Relaxed crystal structures

LiAlTe2 (Pnma), relaxed in r2SCAN+rVV10:
{"group": "Pnma", "cell": {"a": 15.954, "b": 8.474, "c": 7.182}, "sites": [["Li", "8d", 0.1688, 0.518, 0.354], ["Al", "4c", 0.4254, 0.75, 0.1598], ["Al", "4c", 0.425, 0.25, 0.3353], ["Te", "8d", 0.3346, 0.0025, 0.2396], ["Te", "4c", 0.077, 0.25, 0.2907], ["Te", "4c", 0.0749, 0.75, 0.2016]]}

LiAlTe2 (P-4m2), relaxed in r2SCAN+rVV10:
{"group": "P-4m2", "cell": {"a": 4.242, "c": 6.51}, "sites": [["Al", "1a", 0, 0, 0], ["Li", "1c", 0.5, 0.5, 0.5], ["Te", "2g", 0, 0.5, 0.2404]]}

LiZn2AlTe4 (Pnma), relaxed in r2SCAN+rVV10:
{"group": "Pnma", "cell": {"a": 14.952, "b": 8.809, "c": 7.035}, "sites": [["Zn", "8d", 0.1711, 0.5048, 0.3495], ["Li", "4c", 0.4309, 0.75, 0.1282], ["Al", "4c", 0.4176, 0.25, 0.3393], ["Te", "8d", 0.3372, 0.0039, 0.2251], ["Te", "4c", 0.0902, 0.25, 0.2277], ["Te", "4c", 0.0946, 0.75, 0.214]]}

MgZn3Te4 (Pnma), relaxed in r2SCAN+rVV10:
{"group": "Pnma", "cell": {"a": 15.193, "b": 8.759, "c": 7.161}, "sites": [["Zn", "8d", 0.1644, 0.4988, 0.341], ["Mg", "4c", 0.408, 0.75, 0.3496], ["Zn", "4c", 0.4053, 0.25, 0.3445], ["Te", "8d", 0.3268, 0.0081, 0.2096], ["Te", "4c", 0.0783, 0.25, 0.2388], ["Te", "4c", 0.0892, 0.75, 0.2154]]}

CuZn2AlS4 (Pnma), relaxed in r2SCAN+rVV10:
{"group": "Pnma", "cell": {"a": 12.991, "b": 7.56, "c": 6.217}, "sites": [["Zn", "8d", 0.1644, 0.5019, 0.3534], ["Cu", "4c", 0.4085, 0.75, 0.3598], ["Al", "4c", 0.4113, 0.25, 0.3488], ["S", "8d", 0.3342, 0.002, 0.2283], ["S", "4c", 0.0807, 0.25, 0.2337], ["S", "4c", 0.086, 0.75, 0.2137]]}

CuZn2AlS4 (Pnma), relaxed in B3LYP:
{"group": "Pnma", "cell": {"a": 13.285, "b": 7.737, "c": 6.389}, "sites": [["Zn", "8d", 0.1658, 0.5014, 0.3379], ["Cu", "4c", 0.4094, 0.75, 0.3389], ["Al", "4c", 0.4117, 0.25, 0.3349], ["S", "8d", 0.3359, 0.0071, 0.2119], ["S", "4c", 0.0813, 0.25, 0.2205], ["S", "4c", 0.0914, 0.75, 0.193]]}

Cu2ZnSiS4 (Pnma), relaxed in r2SCAN+rVV10:
{"group": "Pnma", "cell": {"a": 12.79, "b": 7.305, "c": 6.192}, "sites": [["Cu", "8d", 0.1618, 0.5032, 0.3528], ["Zn", "4c", 0.407, 0.75, 0.3549], ["Si", "4c", 0.4095, 0.25, 0.3447], ["S", "8d", 0.3292, 0.0145, 0.2183], ["S", "4c", 0.0727, 0.25, 0.2344], ["S", "4c", 0.0895, 0.75, 0.1918]]}

Cu2ZnSiSe4 (Pnma), relaxed in r2SCAN+rVV10:
{"group": "Pnma", "cell": {"a": 13.503, "b": 7.723, "c": 6.515}, "sites": [["Cu", "8d", 0.1601, 0.5035, 0.3556], ["Zn", "4c", 0.4059, 0.75, 0.3613], ["Si", "4c", 0.4088, 0.25, 0.3494], ["Se", "8d", 0.3264, 0.0115, 0.221], ["Se", "4c", 0.074, 0.25, 0.238], ["Se", "4c", 0.0864, 0.75, 0.203]]}

Tl3AsS4 (Pnma), relaxed in r2SCAN+rVV10:
{"group": "Pnma", "cell": {"a": 8.891, "b": 10.781, "c": 9.081}, "sites": [["Tl", "4c", 0.1122, 0.25, 0.1097], ["Tl", "8d", 0.0633, 0.5485, 0.3045], ["As", "4c", 0.2188, 0.25, 0.5271], ["S", "4c", 0.1937, 0.25, 0.7674], ["S", "4c", 0.4941, 0.25, 0.0675], ["S", "8d", 0.1564, 0.5854, 0.9643]]}

CuZn2AlTe4 (Pnma), relaxed in r2SCAN+rVV10:
{"group": "Pnma", "cell": {"a": 14.77, "b": 8.578, "c": 7.05}, "sites": [["Zn", "8d", 0.163, 0.5028, 0.3588], ["Cu", "4c", 0.4073, 0.75, 0.3684], ["Al", "4c", 0.4086, 0.25, 0.3568], ["Te", "8d", 0.3314, 0.9945, 0.233], ["Te", "4c", 0.0817, 0.25, 0.2336], ["Te", "4c", 0.0791, 0.75, 0.2302]]}

Cu2BeSiS4 (Pnma), relaxed in r2SCAN+rVV10:
{"group": "Pnma", "cell": {"a": 12.558, "b": 7.007, "c": 6.137}, "sites": [["Cu", "8d", 0.1642, 0.5031, 0.3674], ["Be", "4c", 0.4134, 0.75, 0.3614], ["Si", "4c", 0.4137, 0.25, 0.358], ["S", "8d", 0.3351, 0.9985, 0.2343], ["S", "4c", 0.0805, 0.25, 0.2055], ["S", "4c", 0.0781, 0.75, 0.206]]}

Cu2ZnSiS4 (Pnma), relaxed in r2SCAN:
{"group": "Pnma", "cell": {"a": 12.845, "b": 7.327, "c": 6.228}, "sites": [["Cu", "8d", 0.1631, 0.503, 0.3497], ["Zn", "4c", 0.4084, 0.75, 0.3519], ["Si", "4c", 0.4101, 0.25, 0.3427], ["S", "8d", 0.3305, 0.0147, 0.2155], ["S", "4c", 0.0735, 0.25, 0.2307], ["S", "4c", 0.0909, 0.75, 0.1882]]}
